Relaxed surfaces of CuGaPt2 (P4/mmm)

Miller indices refer to the conventional cell with roughly a = 4.0 Å, c = 3.5 Å. A slab's termination, or an adsorbate's site, needn't be the most stable one. Unless it was free, the lattice is the bulk crystal's, which may come from another functional.

A (111) slab (4 Cu, 4 Ga and 8 Pt atoms), relaxed in RPBE:
16
Lattice="5.4202 0 0 2.4293 4.8453 0 0 0 20.9397" pbc="T T F"
Ga 3.748 2.313 7.007
Cu 7.656 4.726 6.992
Pt 6.436 2.295 7.245
Pt 4.936 4.724 7.245
Pt 4.258 0.94 9.296
Pt 2.749 3.385 9.296
Ga 1.52 0.938 9.414
Cu 5.444 3.36 9.46
Cu 2.967 1.831 11.479
Ga 6.891 4.254 11.526
Pt 5.662 1.807 11.643
Pt 4.153 4.252 11.643
Pt 3.475 0.468 13.694
Pt 1.975 2.896 13.694
Cu 0.755 0.466 13.948
Ga 4.663 2.878 13.933

A (111) slab with H added as an adsorbate (12 Cu, 12 Ga, 1 H and 24 Pt atoms), relaxed in RPBE with the first 24 atoms held:
49
Lattice="7.8495 4.8453 0 -0.5615 9.6906 0 0 0 20.9397" pbc="T T F"
Cu 2.236 4.726 5.742
Cu 7.656 4.726 5.742
Cu 4.665 9.571 5.742
Ga 3.748 2.313 5.757
Ga 0.757 7.159 5.757
Ga 6.177 7.159 5.757
Pt 1.015 2.295 5.995
Pt 4.936 4.724 5.995
Pt 3.445 7.141 5.995
Pt 1.946 9.57 5.995
Pt 7.366 9.57 5.995
Pt 5.874 11.986 5.995
Pt 2.749 3.385 8.046
Pt 1.267 5.786 8.046
Pt 6.687 5.786 8.046
Pt -0.242 8.23 8.046
Pt 5.178 8.23 8.046
Pt 3.697 10.631 8.046
Ga 1.52 0.938 8.164
Cu 0.024 3.36 8.21
Cu 5.444 3.36 8.21
Ga 3.949 5.784 8.164
Cu 2.453 8.206 8.21
Ga 6.379 10.629 8.164
Cu 2.96 1.827 10.238
Cu -0.038 6.69 10.243
Cu 5.402 6.658 10.243
Ga 1.466 4.248 10.276
Ga 6.875 4.244 10.311
Ga 3.893 9.097 10.276
Pt 0.238 1.798 10.386
Pt 4.158 4.253 10.397
Pt 2.667 6.65 10.379
Pt 1.153 9.097 10.386
Pt 6.579 9.094 10.379
Pt 5.104 11.501 10.397
Pt 1.926 2.876 12.449
Pt 0.444 5.3 12.437
Pt 4.375 7.712 12.437
Pt 2.873 10.123 12.449
Pt 5.867 5.304 12.531
Pt 6.81 12.558 12.531
Ga 4.583 2.829 12.645
Cu 0.753 0.465 12.707
Cu 3.14 5.294 12.68
Ga 1.658 7.69 12.676
Ga 7.056 7.726 12.676
Cu 5.578 10.125 12.68
H 7.083 4.372 13.495

A (111) slab with S added as an adsorbate (12 Cu, 12 Ga, 24 Pt and 1 S atoms), relaxed in RPBE with the first 24 atoms held:
49
Lattice="7.8495 4.8453 0 -0.5615 9.6906 0 0 0 20.9397" pbc="T T F"
Cu 2.236 4.726 5.742
Cu 7.656 4.726 5.742
Cu 4.665 9.571 5.742
Ga 3.748 2.313 5.757
Ga 0.757 7.159 5.757
Ga 6.177 7.159 5.757
Pt 1.015 2.295 5.995
Pt 4.936 4.724 5.995
Pt 3.445 7.141 5.995
Pt 1.946 9.57 5.995
Pt 7.366 9.57 5.995
Pt 5.874 11.986 5.995
Pt 2.749 3.385 8.046
Pt 1.267 5.786 8.046
Pt 6.687 5.786 8.046
Pt -0.242 8.23 8.046
Pt 5.178 8.23 8.046
Pt 3.697 10.631 8.046
Ga 1.52 0.938 8.164
Cu 0.024 3.36 8.21
Cu 5.444 3.36 8.21
Ga 3.949 5.784 8.164
Cu 2.453 8.206 8.21
Ga 6.379 10.629 8.164
Cu 2.965 1.83 10.228
Ga 6.875 4.244 10.35
Ga 1.465 4.261 10.271
Cu 5.42 6.636 10.261
Cu -0.05 6.716 10.261
Ga 3.904 9.091 10.271
Pt 0.23 1.785 10.405
Pt 4.167 4.264 10.399
Pt 2.672 6.651 10.362
Pt 1.137 9.096 10.405
Pt 6.582 9.098 10.362
Pt 5.118 11.504 10.399
Pt 1.903 2.892 12.43
Pt 0.412 5.307 12.441
Pt 4.367 7.681 12.441
Pt 2.877 10.095 12.43
Ga 4.51 2.784 12.618
Pt 5.766 5.237 12.604
Ga 1.65 7.656 12.634
Ga 7.022 7.734 12.634
Pt 6.705 12.498 12.604
Cu 3.09 5.297 12.688
Cu 5.558 10.079 12.688
Cu 0.806 0.498 12.808
S 7.229 4.462 14.294

A (111) slab with S added as an adsorbate (12 Cu, 12 Ga, 24 Pt and 1 S atoms), relaxed in RPBE with the first 24 atoms held:
49
Lattice="7.8495 4.8453 0 -0.5615 9.6906 0 0 0 20.9397" pbc="T T F"
Cu 2.236 4.726 5.742
Cu 7.656 4.726 5.742
Cu 4.665 9.571 5.742
Ga 3.748 2.313 5.757
Ga 0.757 7.159 5.757
Ga 6.177 7.159 5.757
Pt 1.015 2.295 5.995
Pt 4.936 4.724 5.995
Pt 3.445 7.141 5.995
Pt 1.946 9.57 5.995
Pt 7.366 9.57 5.995
Pt 5.874 11.986 5.995
Pt 2.749 3.385 8.046
Pt 1.267 5.786 8.046
Pt 6.687 5.786 8.046
Pt -0.242 8.23 8.046
Pt 5.178 8.23 8.046
Pt 3.697 10.631 8.046
Ga 1.52 0.938 8.164
Cu 0.024 3.36 8.21
Cu 5.444 3.36 8.21
Ga 3.949 5.784 8.164
Cu 2.453 8.206 8.21
Ga 6.379 10.629 8.164
Cu -0.029 6.683 10.212
Cu 2.399 11.514 10.219
Ga 1.48 4.243 10.271
Ga 6.878 4.287 10.313
Cu 5.421 6.636 10.253
Ga 3.901 9.09 10.266
Pt 0.232 1.81 10.437
Pt 4.187 4.245 10.394
Pt 2.676 6.64 10.367
Pt 1.143 9.105 10.411
Pt 6.58 9.074 10.403
Pt 5.104 11.492 10.375
Pt 1.998 2.909 12.419
Pt 0.475 5.333 12.433
Pt 4.395 7.736 12.409
Pt 2.916 10.151 12.433
Pt 6.819 12.545 12.431
Pt 5.707 5.173 12.556
Cu 3.101 5.336 12.687
Ga 1.688 7.71 12.654
Cu 5.591 10.152 12.697
Ga 4.069 12.498 12.682
Ga 7.111 7.903 12.776
Cu 0.258 10.105 12.766
S 7.126 6.042 14.222

A (111) slab with S added as an adsorbate (12 Cu, 12 Ga, 24 Pt and 1 S atoms), relaxed in RPBE with the first 24 atoms held:
49
Lattice="7.8495 4.8453 0 -0.5615 9.6906 0 0 0 20.9397" pbc="T T F"
Cu 2.236 4.726 5.742
Cu 7.656 4.726 5.742
Cu 4.665 9.571 5.742
Ga 3.748 2.313 5.757
Ga 0.757 7.159 5.757
Ga 6.177 7.159 5.757
Pt 1.015 2.295 5.995
Pt 4.936 4.724 5.995
Pt 3.445 7.141 5.995
Pt 1.946 9.57 5.995
Pt 7.366 9.57 5.995
Pt 5.874 11.986 5.995
Pt 2.749 3.385 8.046
Pt 1.267 5.786 8.046
Pt 6.687 5.786 8.046
Pt -0.242 8.23 8.046
Pt 5.178 8.23 8.046
Pt 3.697 10.631 8.046
Ga 1.52 0.938 8.164
Cu 0.024 3.36 8.21
Cu 5.444 3.36 8.21
Ga 3.949 5.784 8.164
Cu 2.453 8.206 8.21
Ga 6.379 10.629 8.164
Cu -0.025 6.651 10.199
Cu 5.372 6.687 10.199
Cu 2.95 1.821 10.284
Ga 1.492 4.218 10.282
Ga 6.915 4.269 10.258
Ga 3.878 9.134 10.282
Pt 0.236 1.847 10.398
Pt 4.156 4.221 10.432
Pt 2.667 6.615 10.372
Pt 1.195 9.073 10.398
Pt 6.547 9.11 10.372
Pt 5.075 11.514 10.432
Pt 0.463 5.282 12.426
Pt 5.938 5.411 12.408
Pt 4.368 7.737 12.426
Pt 6.937 12.574 12.408
Pt 1.831 2.826 12.557
Pt 2.785 10.061 12.557
Cu 0.692 0.427 12.688
Ga 5.003 3.088 12.74
Cu 3.15 5.304 12.673
Ga 1.699 7.656 12.708
Ga 7.044 7.778 12.708
Cu 5.592 10.129 12.673
S 3.434 2.119 14.145
